Relaxed structures: amorphous SiO2/HfO2 with an oxide layer of 75% Ra and 25% Nd

Each slab has the added oxide between SiO2 below and HfO2 above. Learned potentials melted, quenched and relaxed it. DFT then relaxed only its middle, for up to 12 steps.

A slab (Hf24Nd2O105Ra6Si24), relaxed in r2SCAN:
161
Lattice="10.5 0 0 0 10.5 0 0 0 30" pbc="T T F"
O 6.974 1.133 5.249
O 4.211 0.313 5.43
O 9.504 0.503 5.439
O 8.792 3.213 5.439
O 1.548 0.157 5.473
Si 8.408 1.641 5.838
O 10.424 8.464 5.967
Si 5.689 0.572 6.1
Si 2.854 0.858 6.146
O 9.564 5.928 6.087
Si 0.152 10.073 6.133
O 3.076 2.492 6.221
Si 8.686 4.574 6.384
O 7.142 5.053 6.366
O 6.045 9.573 6.594
Si 9.586 7.378 6.864
O 4.683 4.481 6.983
O 8.088 7.968 6.964
O 5.433 1.809 7.137
Si 4.251 2.934 7.282
Si 5.97 5.375 7.43
O 8.391 1.663 7.473
O 5.741 6.997 7.509
Si 6.633 8.383 7.507
O 2.651 0.529 7.756
O 0.504 2.255 7.811
O 0.215 10.229 7.768
O 9.149 4.119 7.878
Si 9.465 2.589 8.275
Si 1.196 0.878 8.39
O 10.138 7.206 8.398
O 3.826 2.789 8.822
O 6.43 4.784 8.866
O 6.766 9.087 8.949
O 2.123 7.282 9.452
O 9.284 2.167 9.821
Si 0.525 7.234 9.786
O 1.655 1.329 9.868
Si 2.676 2.622 9.948
O 4.222 5.701 9.917
O 4.444 8.461 9.869
O 1.938 4.029 10.097
Si 5.686 9.46 10.118
O 5.271 0.547 10.172
Si 5.538 4.788 10.214
Si 3.512 7.178 10.329
O 0.112 8.602 10.602
O 5.62 3.246 10.773
O 0.318 5.918 10.775
O 8.047 7.207 10.956
Si 5.083 1.758 11.26
O 3.463 2.227 11.311
Si 9.694 2.029 11.386
Si 1.072 4.583 11.38
O 6.073 5.53 11.567
O 6.397 9.235 11.562
O 10.42 0.596 11.714
O 0.201 3.241 11.729
O 3.273 7.279 11.883
Si 7.51 6.09 12.036
Si 10.397 9.454 11.981
Si 7.644 8.378 12.065
O 8.385 2.237 12.323
O 8.491 4.879 12.279
O 8.87 9.278 12.519
O 1.962 4.837 12.697
O 5.306 1.385 12.769
O 0.971 9.065 13.092
O 7.26 7.237 13.201
Si 8.209 3.592 13.273
Ra 2.473 0.738 13.402
Nd 4.494 4.185 13.373
O 6.762 3.673 13.94
Nd 2.208 6.938 13.869
O 9.424 3.624 14.292
O 4.01 5.836 14.645
O 4.118 2.837 15.12
Ra 6.302 1.243 15.282
O 1.224 2.14 15.286
O 0.689 6.001 15.526
Hf 0.386 3.953 15.592
O 5.131 8.9 15.636
O 3.077 0.076 16.083
O 2.555 7.969 16.146
Si 3.713 9.107 16.459
Hf 2.829 2.203 16.628
O 7.886 9.684 16.607
O 7.413 6.362 16.666
Hf 6.696 8.253 16.841
O 2.085 4.287 16.888
O 9.57 3.667 16.997
Ra 4.824 4.902 17.092
Ra 0.19 10.251 17.164
Hf 1.574 6.446 17.356
Hf 8.428 5.083 17.791
O 4.425 2.004 17.878
O 4.25 8.892 17.977
O 1.77 1.805 18.214
O 7.051 3.683 18.27
O 10.303 5.816 18.4
O 0.791 8.004 18.415
O 3.143 6.429 18.774
O 6.796 8.073 18.801
O 2.243 10.304 19.506
Hf 3.463 1.659 19.644
Ra 0.188 3.36 19.632
O 9.923 0.213 19.683
O 3.139 3.725 19.669
O 8.113 5.437 19.815
Hf 3.617 8.899 19.886
Ra 7.235 0.177 20.142
Hf 0.106 7.073 20.089
O 4.632 0.028 20.167
Hf 6.803 3.722 20.299
O 5.508 5.382 20.314
Hf 6.869 6.965 20.397
Hf 3.349 5.359 20.527
O 1.355 5.685 20.723
O 5.286 2.535 20.812
O 8.383 2.646 20.884
O 5.075 7.843 20.929
O 8.757 7.781 20.876
O 1.576 8.329 20.907
Hf 0.82 10.468 20.889
O 1.717 1.794 21.013
O 3.409 4.046 22.532
O 6.92 4.043 22.535
O 10.417 4.045 22.535
O 3.413 9.293 22.527
O 6.921 9.293 22.529
O 10.416 9.294 22.528
O 3.411 1.516 22.727
O 6.917 1.516 22.724
O 10.414 1.517 22.729
O 3.415 6.765 22.727
O 6.913 6.764 22.723
O 10.412 6.764 22.727
Hf 1.663 2.632 23.018
Hf 5.164 2.63 23.011
Hf 8.665 2.634 23.016
Hf 1.663 7.879 23.009
Hf 5.165 7.88 23.012
Hf 8.664 7.882 23.01
Hf 3.413 0.041 24.114
Hf 6.916 0.045 24.114
Hf 10.414 0.042 24.115
Hf 3.412 5.294 24.119
Hf 6.914 5.296 24.118
Hf 10.413 5.295 24.121
O 1.663 1.187 24.544
O 5.165 1.189 24.536
O 8.663 1.191 24.543
O 1.665 3.998 24.494
O 5.161 3.999 24.483
O 8.669 3.999 24.493
O 1.662 6.441 24.542
O 5.165 6.441 24.544
O 8.66 6.443 24.541
O 1.666 9.245 24.484
O 5.165 9.248 24.482
O 8.667 9.248 24.485

A slab (Hf24Nd2O105Ra6Si24), relaxed in r2SCAN:
161
Lattice="10.5 0 0 0 10.5 0 0 0 30" pbc="T T F"
O 3.003 5.303 5.205
O 2.218 7.992 5.239
O 0.328 6.162 5.439
O 0.389 10.054 5.476
Si 1.937 6.441 5.744
O 3.007 0.001 5.768
O 3.948 2.685 5.759
O 8.006 0.011 5.897
O 5.602 4.932 5.986
O 9.13 8.247 5.965
Si 1.809 9.397 6.001
Si 4.059 4.326 6.051
O 8.254 5.712 6.203
Si 9.542 6.713 6.316
Si 9.46 9.825 6.26
Si 3.913 1.186 6.478
O 5.473 0.71 6.634
Si 6.841 5.403 6.983
Si 6.946 0.243 7.14
O 2.064 6.485 7.369
O 3.537 4.511 7.532
O 1.465 8.93 7.564
O 9.767 10.467 7.75
O 6.519 6.773 7.806
O 10.076 6.903 7.843
O 3.166 1.264 7.923
O 7.048 4.171 8.038
O 6.835 9.361 8.01
O 7.665 1.368 8.091
Si 1.074 7.456 8.204
Si 9.141 1.09 8.766
Si 6.793 7.977 8.865
O 10.055 2.446 9.001
Si 3.386 4.657 9.113
Si 3.281 0.121 9.215
O 1.973 3.911 9.421
O 3.18 8.934 9.425
O 4.854 0.221 9.585
O 4.77 3.919 9.629
Si 6.382 4.181 9.576
O 3.404 6.194 9.71
O 1.129 7.439 9.773
O 8.12 7.923 9.833
Si 0.561 3.303 9.996
O 5.61 8.067 10.088
O 9.171 0.444 10.223
O 2.249 0.628 10.32
O 6.54 5.652 10.292
Si 2.667 7.604 10.276
O 7.245 3.159 10.497
O 10.165 4.557 10.5
Si 5.351 9.743 10.789
O 6.817 10.303 11.027
Si 5.826 6.694 11.322
O 1.027 2.541 11.351
Si 8.282 0.175 11.517
Si 8.403 7.835 11.468
Si 2.243 1.486 11.701
O 9.424 6.666 11.848
O 2.503 7.535 11.848
O 3.752 2.132 11.864
Si 9.891 5.119 11.992
O 4.483 9.482 12.025
Si 7.521 3.039 12.107
O 8.869 9.271 12.124
O 4.661 6.121 12.178
O 6.982 7.434 12.168
O 8.169 1.546 12.408
O 8.624 4.181 12.617
O 6.079 3.23 12.829
O 0.68 5.125 12.971
Hf 2.724 5.865 12.981
O 1.815 0.826 13.095
Si 4.511 2.801 13.185
O 3.445 4.016 13.54
Ra 3.623 9.511 14.413
O 4.473 1.875 14.483
O 2.806 6.785 14.58
Nd 1.913 2.295 14.84
Nd 9.492 4.964 15.572
O 10.466 2.901 15.709
O 7.923 6.662 15.72
O 4.665 7.743 16.219
O 0.903 5.991 16.338
O 2.674 0.861 16.385
Hf 2.868 6.79 16.65
Hf 6.52 7.539 16.769
O 2.112 8.646 16.836
Ra 9.928 8.234 16.969
O 7.309 9.235 17.092
Ra 8.563 1.467 17.178
O 3.947 5.12 17.289
Ra 4.744 2.516 17.388
O 8.518 4.349 17.6
Hf 2.297 10.271 18.071
O 0.318 10.339 18.227
Ra 1.115 4.267 18.336
O 6.368 6.652 18.6
O 2.739 6.707 18.864
O 6.545 1.456 19.012
O 2.665 1.573 18.977
O 9.658 6.429 19.002
O 9.915 1.961 19.261
Hf 7.889 5.343 19.265
Hf 4.518 5.564 19.273
O 6.076 4.198 19.512
O 3.438 9.305 19.478
O 3.545 3.971 19.835
O 8.837 9.118 20.033
Hf 10.179 0.066 20.14
Ra 6.202 9.178 20.365
O 0.907 8.987 20.5
Hf 6.563 2.483 20.634
O 8.241 3.895 20.631
Hf 2.642 7.79 20.604
Hf 9.845 7.467 20.724
Hf 2.79 2.417 20.768
O 1.148 3.746 20.854
Hf 9.914 2.927 20.975
O 4.407 6.719 20.986
O 4.695 1.603 21.221
O 8.133 6.504 21.158
O 1.108 6.551 21.249
O 0.98 1.208 21.299
O 8.262 1.277 21.262
O 2.857 2.523 22.902
O 6.354 2.523 22.899
O 9.855 2.525 22.899
O 2.857 7.77 22.886
O 6.36 7.774 22.885
O 9.864 7.771 22.883
O 2.86 5.241 23.085
O 6.358 5.244 23.078
O 9.859 5.243 23.083
O 2.858 10.495 23.09
O 6.357 10.497 23.093
O 9.86 10.497 23.087
Hf 1.109 1.111 23.381
Hf 4.608 1.112 23.386
Hf 8.109 1.112 23.383
Hf 1.11 6.358 23.366
Hf 4.609 6.36 23.364
Hf 8.109 6.361 23.364
Hf 2.859 3.776 24.484
Hf 6.358 3.779 24.479
Hf 9.857 3.777 24.481
Hf 2.858 9.019 24.474
Hf 6.359 9.021 24.475
Hf 9.86 9.02 24.471
O 1.108 7.722 24.841
O 4.612 7.727 24.837
O 8.111 7.728 24.837
O 1.104 2.478 24.856
O 4.61 2.481 24.859
O 8.106 2.483 24.855
O 1.109 4.921 24.899
O 4.61 4.925 24.899
O 8.106 4.927 24.898
O 1.109 10.164 24.903
O 4.605 10.168 24.908
O 8.112 10.169 24.904

A slab (Hf24Nd2O105Ra6Si24), relaxed in r2SCAN:
161
Lattice="10.5 0 0 0 10.5 0 0 0 30" pbc="T T F"
O 7.656 1.917 5.429
O 2.867 2.865 5.394
O 5.545 3.432 5.36
O 0.218 3.483 5.355
O 0.972 0.906 5.492
O 0.403 8.743 5.549
O 8.999 10.304 5.548
O 10.279 6.094 5.666
O 8.203 4.44 5.765
Si 1.363 2.436 5.882
Si 7.058 3.302 5.977
Si 9.795 4.607 6.116
O 2.228 7.192 6.078
Si 0.024 10.211 6.07
Si 4.264 2.882 6.24
Si 7.805 0.562 6.294
Si 0.621 7.326 6.289
O 6.435 10.212 6.29
O 4.045 9.175 6.539
O 4.459 1.349 6.768
Si 3.308 7.849 7.087
Si 5.028 10.358 7.072
O 4.31 6.599 7.377
O 1.403 2.57 7.504
O 6.815 3.069 7.548
O 4.238 3.925 7.497
O 10.083 4.404 7.727
O 0.079 10.281 7.708
O 8.265 0.832 7.839
O 2.075 5.135 7.909
O 0.199 7.421 7.873
Si 3.682 5.298 8.131
Si 1.043 3.939 8.304
O 2.537 8.238 8.476
O 5.268 10.115 8.651
Si 9.358 0.05 8.76
Si 7.242 3.773 9.092
O 6.451 5.189 9.129
Si 1.085 7.596 9.191
O 8.213 9.374 9.21
Si 6.541 9.401 9.526
O 4.055 5.735 9.67
O 6.068 7.837 9.659
O 0.77 3.706 9.847
O 8.688 4.313 9.823
O 9.884 0.975 9.946
O 0.494 6.238 10.014
O 6.734 2.586 10.1
Si 5.626 6.276 10.054
O 0.749 8.746 10.287
Si 10.185 4.82 10.39
O 6.511 10.415 10.809
Si 6.75 1.447 11.272
Si 9.785 1.136 11.547
O 5.692 6.1 11.618
Si 0.641 8.92 11.907
O 8.25 1.526 11.967
O 10.156 4.628 12.002
O 0.305 2.156 12.2
O 10.169 10.194 12.197
O 2.272 4.075 12.287
O 5.639 1.834 12.381
O 2.165 9.139 12.473
O 10.477 7.663 12.639
Si 0.827 3.635 12.745
Nd 3.491 5.873 12.744
O 2.99 1.139 13.19
O 4.661 9.983 13.449
Si 4.644 1.209 13.536
Ra 7.493 4.81 13.461
Si 2.993 10.024 13.578
O 4.91 5.303 14.177
O 1.697 6.449 14.25
Si 0.266 7.251 14.231
O 0.604 3.56 14.338
O 9.703 6.152 14.766
Ra 9.912 0.858 15.008
O 4.873 1.727 14.993
O 0.215 8.609 15.119
O 2.613 9.727 15.095
Hf 0.798 5.004 15.884
O 7.81 1.663 15.991
O 7.332 4.687 15.981
Nd 5.057 5.195 16.397
Ra 5.354 9.714 16.423
Ra 2.699 1.934 16.721
O 2.56 4.671 16.724
Hf 1.661 8.755 16.782
O 10.1 3.873 17.023
O 0.865 6.746 16.968
O 3.339 7.526 17.126
O 0.542 0.064 17.205
Hf 7.763 3.169 17.186
O 6.068 7.141 17.185
Ra 8.695 6.939 17.466
O 5.802 3.231 17.721
O 3.041 10.006 17.747
Hf 2.366 6.292 18.497
O 8.884 1.958 18.672
O 4.304 5.372 18.741
O 8.357 4.718 18.853
O 9.418 9.148 18.866
Hf 10.252 0.54 19.025
O 1.43 8.137 19.023
O 3.744 1.929 19.104
Hf 5.361 7.25 19.051
O 5.288 9.233 19.086
Hf 10.174 3.762 19.235
O 1.034 5.143 19.335
O 0.997 2.224 19.422
Hf 4.81 3.586 19.507
Hf 3.212 9.355 19.616
O 6.826 6.684 20.12
O 3.57 7.386 20.079
O 1.467 10.366 20.214
O 6.463 3.552 20.53
Hf 10.416 8.566 20.523
Ra 6.837 0.558 20.553
Hf 2.539 1.713 20.741
Hf 7.738 5.054 20.784
O 3.892 0.163 21.049
O 9.328 3.734 21.045
O 9.419 6.961 21.004
O 9.487 10.397 20.997
O 3.579 3.442 21.102
O 5.616 1.749 22.682
O 0.367 1.75 22.684
O 0.368 5.251 22.685
O 5.618 5.251 22.685
O 0.368 8.749 22.684
O 5.618 8.749 22.685
O 3.089 1.748 22.879
O 8.34 1.747 22.878
O 3.089 5.246 22.879
O 8.34 5.247 22.88
O 3.09 8.745 22.88
O 8.339 8.747 22.88
Hf 4.203 3.496 23.167
Hf 9.455 3.496 23.168
Hf 4.204 6.997 23.169
Hf 9.454 6.998 23.168
Hf 4.203 10.497 23.167
Hf 9.453 10.497 23.167
Hf 1.617 1.745 24.268
Hf 6.867 1.745 24.268
Hf 1.617 5.245 24.27
Hf 6.868 5.245 24.269
Hf 1.618 8.744 24.269
Hf 6.867 8.745 24.268
O 0.322 -0.001 24.641
O 5.571 0 24.64
O 0.321 3.499 24.642
O 5.572 3.499 24.64
O 0.321 7.001 24.644
O 5.571 6.999 24.643
O 2.763 3.495 24.693
O 8.013 3.495 24.692
O 2.762 6.993 24.692
O 8.012 6.995 24.692
O 2.763 10.495 24.69
O 8.013 10.495 24.69

A slab (Hf24Nd2O105Ra6Si24), relaxed in r2SCAN:
161
Lattice="10.5 0 0 0 10.5 0 0 0 30" pbc="T T F"
O 1.528 5.65 5.399
O 10.086 7.745 5.499
O 4.692 8.739 5.54
O 2.846 0.21 5.648
O 2.357 2.89 5.601
O 7.409 8.107 5.587
O 0.362 1.265 5.675
O 3.949 4.829 6.024
O 2.122 8.178 6.019
Si 0.961 7.053 6.081
O 8.904 10.155 6.068
Si 1.901 1.433 6.162
Si 2.369 4.428 6.154
Si 8.849 8.543 6.22
Si 3.306 9.261 6.247
O 8.444 2.309 6.3
O 6.804 4.389 6.313
Si 5.981 8.136 6.351
Si 9.491 1.085 6.52
Si 5.364 5.053 6.794
O 5.612 6.641 6.834
Si 8.04 3.655 7.123
O 9.398 4.539 7.375
O 1.598 4.3 7.61
O 0.579 6.617 7.598
O 6.166 9.104 7.658
O 1.927 1.31 7.795
O 8.875 8.168 7.794
O 3.611 9.394 7.846
O 9.86 1.13 8.107
Si 0.256 5.11 8.113
O 5.057 4.369 8.225
O 7.438 3.297 8.601
Si 4.966 9.235 8.737
Si 0.757 1.27 8.912
O 5.197 0.167 9.365
Si 6.056 3.797 9.383
Si 8.716 8.239 9.402
O 4.877 7.879 9.548
O 0.021 5.239 9.702
O 1.297 0.03 9.943
O 0.605 2.505 9.889
O 8.219 6.719 9.89
O 7.903 9.456 10.133
O 10.179 7.976 10.189
O 5.478 2.555 10.268
O 6.148 4.952 10.526
Si 9.739 6.413 10.459
Si 5.012 1.068 10.645
O 2.871 6.401 10.807
Si 3.932 7.553 10.824
O 3.489 1.063 11.194
O 3.226 8.991 11.175
Si 2.357 10.344 11.155
Si 7.619 10.258 11.542
O 6.032 0.329 11.719
O 8.424 1.074 11.876
Si 5.859 5.712 11.926
O 5.144 7.167 11.886
O 9.866 5.888 12.003
Ra 10.471 2.384 12.241
O 7.306 5.863 12.629
O 1.575 10.483 12.584
O 7.782 9.217 12.803
O 4.905 4.859 12.94
Ra 2.116 5.899 13.097
Si 8.773 5.829 13.226
Nd 6.527 1.58 13.945
O 10.131 9.616 14.008
O 9.098 4.545 14.126
O 8.997 7.206 14.072
Si 8.728 8.848 14.075
Si 1.298 9.736 14.059
O 1.943 8.276 14.197
Si 5.139 4.862 14.623
O 6.3 3.713 14.735
O 3.639 4.587 15.172
O 5.624 6.309 15.177
O 1.608 0.257 15.252
O 8.294 1.798 15.315
O 5.147 0.813 15.355
O 8 9.058 15.491
Hf 8.403 3.672 15.958
Nd 7.606 6.807 16.237
Ra 3.164 2.227 16.437
Ra 3.103 7.483 16.561
O 9.467 5.567 16.724
Ra 10.052 0.254 17.087
O 6.966 4.496 17.08
O 9.684 3.083 17.354
Ra 6.299 10.323 17.369
Hf 10.232 4.733 18.405
O 7.08 7.018 18.355
O 1.577 3.655 18.484
O 4.373 8.895 18.479
O 4.557 3.737 18.617
O 1.367 6.15 18.633
O 1.47 8.835 18.614
O 1.484 1.04 18.68
O 4.383 1.076 18.671
O 4.511 6.267 18.746
Hf 6.233 5.021 18.85
O 8.074 1.308 18.947
Hf 2.918 10.169 19.237
Hf 2.988 4.906 19.264
O 8.334 4.918 19.395
O 9.021 8.88 19.395
Hf 8.102 7.19 20.116
Hf 1.306 2.33 20.183
Hf 4.726 2.304 20.22
O 10.189 3.551 20.223
Hf 1.311 7.559 20.166
Hf 4.807 7.78 20.201
Hf 8.308 2.833 20.311
O 6.41 3.528 20.272
Hf 8.079 10.33 20.348
O 6.609 8.816 20.383
O 2.982 3.493 20.649
O 6.309 6.256 20.736
O 10.016 6.619 20.664
O 3.024 8.788 20.694
O 2.95 1.009 20.813
O 6.417 1.021 20.837
O 9.767 1.003 20.824
O 2.883 6.298 20.756
O 1.174 2.307 22.404
O 4.675 2.306 22.406
O 8.177 2.309 22.405
O 1.177 7.555 22.403
O 4.675 7.556 22.401
O 8.175 7.558 22.403
O 1.179 5.03 22.599
O 4.677 5.029 22.6
O 8.177 5.031 22.599
O 1.181 10.281 22.601
O 4.678 10.279 22.601
O 8.177 10.281 22.6
Hf 2.93 0.895 22.891
Hf 6.428 0.895 22.89
Hf 9.929 0.894 22.888
Hf 2.928 6.144 22.887
Hf 6.427 6.145 22.887
Hf 9.928 6.145 22.886
Hf 1.178 3.558 23.988
Hf 4.678 3.559 23.99
Hf 8.178 3.559 23.988
Hf 1.179 8.808 23.987
Hf 4.677 8.807 23.988
Hf 8.176 8.809 23.987
O 2.925 2.267 24.36
O 6.427 2.266 24.36
O 9.928 2.262 24.36
O 2.928 4.707 24.417
O 6.428 4.707 24.414
O 9.928 4.704 24.411
O 2.93 7.516 24.357
O 6.426 7.515 24.357
O 9.926 7.513 24.358
O 2.928 9.956 24.419
O 6.427 9.956 24.416
O 9.928 9.953 24.411

A slab (Hf24Nd2O105Ra6Si24), relaxed in r2SCAN:
161
Lattice="10.5 0 0 0 10.5 0 0 0 30" pbc="T T F"
O 2.196 9.582 5.372
O 3.457 1.497 5.512
O 4.907 9.695 5.531
O 2.229 6.995 5.657
O 3.56 4.339 5.755
O 10.252 8.343 5.888
Si 3.481 10.419 5.943
Si 1.383 8.343 6.091
O 7.583 8.795 6.142
Si 3.714 2.834 6.441
Si 2.72 5.62 6.421
Si 6.082 9.27 6.607
O 9.355 0.16 6.728
O 10.402 2.577 6.652
O 1.267 4.969 6.742
Si 9.071 9.065 6.799
O 5.261 2.635 6.962
O 6.335 0.138 7.423
Si 0.986 3.529 7.416
Si 9.438 1.567 7.508
O 2.467 2.821 7.538
O 5.471 8.047 7.471
O 3.37 10.364 7.583
O 7.912 2.169 7.661
O 3.667 6.087 7.668
O 1.453 8.596 7.697
Si 6.341 1.71 7.778
O 9.073 8.654 8.387
Si 4.519 7.212 8.48
Si 2.511 9.425 8.601
O 0.241 3.894 8.789
O 10.253 1.353 8.902
O 9.43 6.233 9.128
O 3.45 8.221 9.191
O 5.79 2.009 9.276
O 5.354 6.308 9.477
Si 9.057 7.704 9.723
O 1.493 10.107 9.667
Si 10.456 5.143 9.82
Si 0.061 0.293 10.075
O 7.348 4.658 10.105
O 7.527 7.424 10.313
Si 6.614 6.096 10.415
O 8.982 10.313 10.373
O 1.274 5.719 10.64
Si 5.411 1.694 10.792
O 8.342 2.228 10.914
O 10.006 8.047 10.937
O 3.976 0.97 10.989
Si 8.29 3.802 11.134
O 9.736 4.453 11.101
O 6.466 0.532 11.238
Si 8.069 0.69 11.401
O 0.404 0.777 11.581
O 5.39 3.096 11.696
O 6.013 5.861 11.913
O 3.31 6.593 12.097
Si 1.783 5.979 12.162
O 2.977 9.4 12.303
Si 3.561 0.423 12.481
O 7.648 4.012 12.619
Si 6.039 4.372 12.565
O 8.373 0.274 12.915
O 2.4 1.523 12.965
O 1.329 7.366 13.039
Si 2.953 7.93 13.034
Si 0.788 1.275 13.073
Nd 9.958 8.918 13.123
O 1.593 4.731 13.218
O 10.487 2.667 13.311
O 4.678 0.672 13.58
O 5.503 4.358 14.042
O 0.497 0.179 14.195
Si 0.592 3.872 14.266
Ra 6.336 8.924 14.265
O 3.674 8 14.422
Nd 3.86 2.874 14.536
Ra 7.885 2.325 14.773
O 9.93 4.637 14.996
O 9.122 8.324 15.011
O 1.501 2.979 15.333
O 6.957 0.204 15.986
O 5.379 2.346 16.006
O 3.315 4.62 16.198
O 6.404 7.441 16.525
Ra 2.814 7.183 16.798
Ra 9.255 6.425 16.863
Ra 9.918 10.315 16.929
Ra 5.763 4.808 17.129
Hf 2.058 3.492 17.3
Hf 5.956 1.098 17.464
O 7.371 2.535 17.961
O 0.595 8.016 17.986
O 4.673 9.977 18.018
O 3.656 2.609 18.106
O 1.119 5.018 18.116
Hf 6.178 8.476 18.109
O 0.779 2.298 18.446
O 7.386 10.218 18.364
O 4.604 7.462 18.809
O 7.886 4.937 19.117
O 7.786 7.844 19.161
O 0.742 10.236 19.348
O 4.34 4.826 19.371
O 5.485 1.319 19.661
Hf 7.874 3.003 19.821
Hf 0.823 8.241 19.92
Hf 4.193 2.9 20.017
O 8.964 1.235 20.137
Hf 0.835 4.989 20.126
Hf 4.213 10.221 20.078
Hf 0.796 1.436 20.191
O 2.133 6.547 20.242
Hf 7.95 9.981 20.235
O 10.023 6.517 20.261
O 2.875 1.224 20.38
Hf 7.946 6.335 20.479
Hf 4.223 6.422 20.452
O 2.342 3.684 20.743
O 9.744 3.669 20.686
O 2.728 8.936 20.686
O 6.014 9.335 20.671
O 6.158 3.477 20.774
O 9.544 8.952 20.788
O 6.094 6.621 21.014
O 0.828 10.349 22.343
O 4.325 10.348 22.343
O 7.827 10.348 22.345
O 0.828 5.101 22.361
O 4.327 5.099 22.362
O 7.83 5.101 22.361
O 0.829 7.822 22.544
O 4.33 7.823 22.546
O 7.829 7.822 22.545
O 0.83 2.578 22.552
O 4.332 2.575 22.551
O 7.831 2.577 22.553
Hf 2.581 3.691 22.847
Hf 6.081 3.691 22.848
Hf 9.58 3.693 22.847
Hf 2.579 8.94 22.828
Hf 6.08 8.939 22.827
Hf 9.58 8.938 22.828
Hf 0.83 1.103 23.931
Hf 4.33 1.101 23.93
Hf 7.831 1.103 23.932
Hf 0.829 6.358 23.941
Hf 4.329 6.36 23.941
Hf 7.829 6.359 23.942
O 2.577 5.067 24.316
O 6.079 5.067 24.316
O 9.578 5.067 24.317
O 2.581 10.314 24.296
O 6.078 10.314 24.294
O 9.582 10.312 24.295
O 2.581 2.252 24.367
O 6.082 2.252 24.37
O 9.581 2.251 24.369
O 2.578 7.508 24.361
O 6.079 7.509 24.363
O 9.579 7.508 24.363

A slab (Hf24Nd2O105Ra6Si24), relaxed in r2SCAN:
161
Lattice="10.5 0 0 0 10.5 0 0 0 30" pbc="T T F"
O 2.8 1.732 5.244
O 3.78 4.45 5.337
O 2.109 9.531 5.476
O 5.702 6.305 5.592
O 2.849 6.98 5.669
Si 3.501 2.99 6.026
Si 4.111 5.93 5.988
O 8.087 7.658 6.062
Si 2.239 0.499 6.174
Si 1.842 8.138 6.318
O 0.204 7.961 6.374
O 4.866 2.257 6.516
O 8.111 5.045 6.465
Si 7.133 6.383 6.464
O 0.777 1.049 6.601
O 9.102 10.183 6.579
Si 9.228 8.556 6.832
O 8.94 2.442 6.889
Si 9.775 1.052 7.188
O 2.535 3.349 7.291
O 3.264 0.193 7.456
Si 8.142 3.76 7.49
O 4.159 5.885 7.611
O 6.579 3.515 7.768
O 2.259 8.384 7.887
Si 5.511 2.351 7.99
O 6.653 6.576 8.006
O 4.837 8.443 8.02
Si 3.508 9.333 8.35
O 8.918 8.432 8.422
Si 5.133 6.892 8.455
O 6.283 1.079 8.636
O 9.939 0.973 8.808
Si 2.794 3.078 8.86
O 8.663 4.085 9.001
O 4.367 2.756 9.059
O 1.84 1.912 9.471
O 2.427 4.426 9.702
Si 8.618 8.823 9.92
O 3.503 9.69 9.872
Si 0.371 1.453 10.036
O 5.112 6.716 10.081
Si 6.874 0.925 10.162
O 8.056 10.317 10.18
O 7.468 7.835 10.427
Si 8.64 3.449 10.503
O 7.421 2.379 10.617
O 10.011 2.648 10.683
O 10.009 8.56 10.671
O 1.335 6.508 10.915
Si 2.038 5.061 11.131
O 0.59 0.377 11.187
Si 6.169 7.283 11.18
O 5.801 0.441 11.292
Si 0.352 7.579 11.64
O 8.545 4.491 11.749
Nd 2.755 10.284 11.761
O 1.003 4.133 11.951
O 3.356 5.165 12.1
O 5.479 8.451 12.065
O 6.792 6.228 12.243
O 9.628 6.782 12.363
O 2.358 1.833 12.631
Si 8.348 5.852 12.615
O 1.226 8.548 12.597
Si 5.977 9.955 12.608
Si 1.245 2.937 13.041
O 7.438 9.981 13.272
Nd 10.037 10.497 13.433
Si 3.633 4.521 13.583
O 4.71 10.242 13.598
O 10.455 2.249 13.721
O 4.8 3.476 13.783
O 2.178 3.815 14.125
O 8.288 5.965 14.262
O 3.794 5.683 14.68
Ra 3.257 8.135 14.726
O 1.381 10.105 14.976
Ra 3.51 1.579 15.18
O 10.413 7.404 15.438
Ra 6.177 4.833 15.644
Si 9.166 6.382 15.656
O 9.271 10.295 15.684
Ra 6.84 9.421 15.997
O 9.501 4.91 16.222
Ra 1.61 5.131 16.328
Hf 0.329 9.344 16.505
O 8.2 7.172 16.699
O 5.148 7.299 16.699
O 5.736 2.305 16.753
Ra 9.157 2.292 16.963
O 1.499 2.609 16.965
O 1.937 8.096 17.172
O 0.512 0.385 18.18
O 9.876 8.707 18.263
O 6.997 0.387 18.372
O 3.569 0.473 18.383
Hf 5.393 1.661 18.527
O 6.961 5.639 18.494
O 3.378 5.757 18.491
Hf 5.269 6.903 18.549
Hf 1.973 1.859 18.653
O 0.103 6.187 18.714
Hf 8.618 7.221 18.822
Hf 1.945 7.274 18.939
O 3.769 2.949 18.993
O 6.739 8.232 19.017
O 3.897 8.146 19.426
O 8.971 3.635 19.472
O 6.263 2.842 19.821
O 1.467 3.473 19.804
Hf 10.383 9.903 19.951
Hf 3.402 4.545 20.11
Hf 7.191 4.476 20.108
Hf 10.454 4.743 20.118
Hf 3.389 9.909 20.139
Hf 7.212 9.922 20.111
O 1.563 8.744 20.19
O 8.802 8.602 20.389
O 5.259 0.272 20.522
O 1.78 0.722 20.543
O 5.21 5.58 20.495
O 8.819 0.643 20.553
O 1.847 5.884 20.632
O 8.726 5.949 20.598
O 0.013 4.684 22.235
O 3.514 4.683 22.232
O 7.014 4.682 22.234
O 0.013 9.934 22.232
O 3.514 9.932 22.232
O 7.013 9.932 22.233
O 0.014 1.96 22.429
O 3.514 1.959 22.428
O 7.014 1.96 22.43
O 0.015 7.211 22.426
O 3.514 7.21 22.43
O 7.015 7.209 22.429
Hf 1.763 0.847 22.714
Hf 5.264 0.847 22.717
Hf 8.763 0.848 22.716
Hf 1.763 6.098 22.717
Hf 5.264 6.097 22.717
Hf 8.765 6.097 22.717
Hf 0.014 3.433 23.817
Hf 3.514 3.433 23.815
Hf 7.014 3.434 23.817
Hf 0.014 8.682 23.815
Hf 3.514 8.683 23.817
Hf 7.016 8.682 23.816
O 1.763 2.287 24.24
O 5.264 2.287 24.241
O 8.764 2.288 24.242
O 1.767 4.728 24.189
O 5.26 4.728 24.19
O 8.761 4.729 24.192
O 1.763 7.537 24.242
O 5.265 7.537 24.241
O 8.767 7.536 24.242
O 1.762 9.978 24.188
O 5.263 9.977 24.19
O 8.763 9.977 24.189
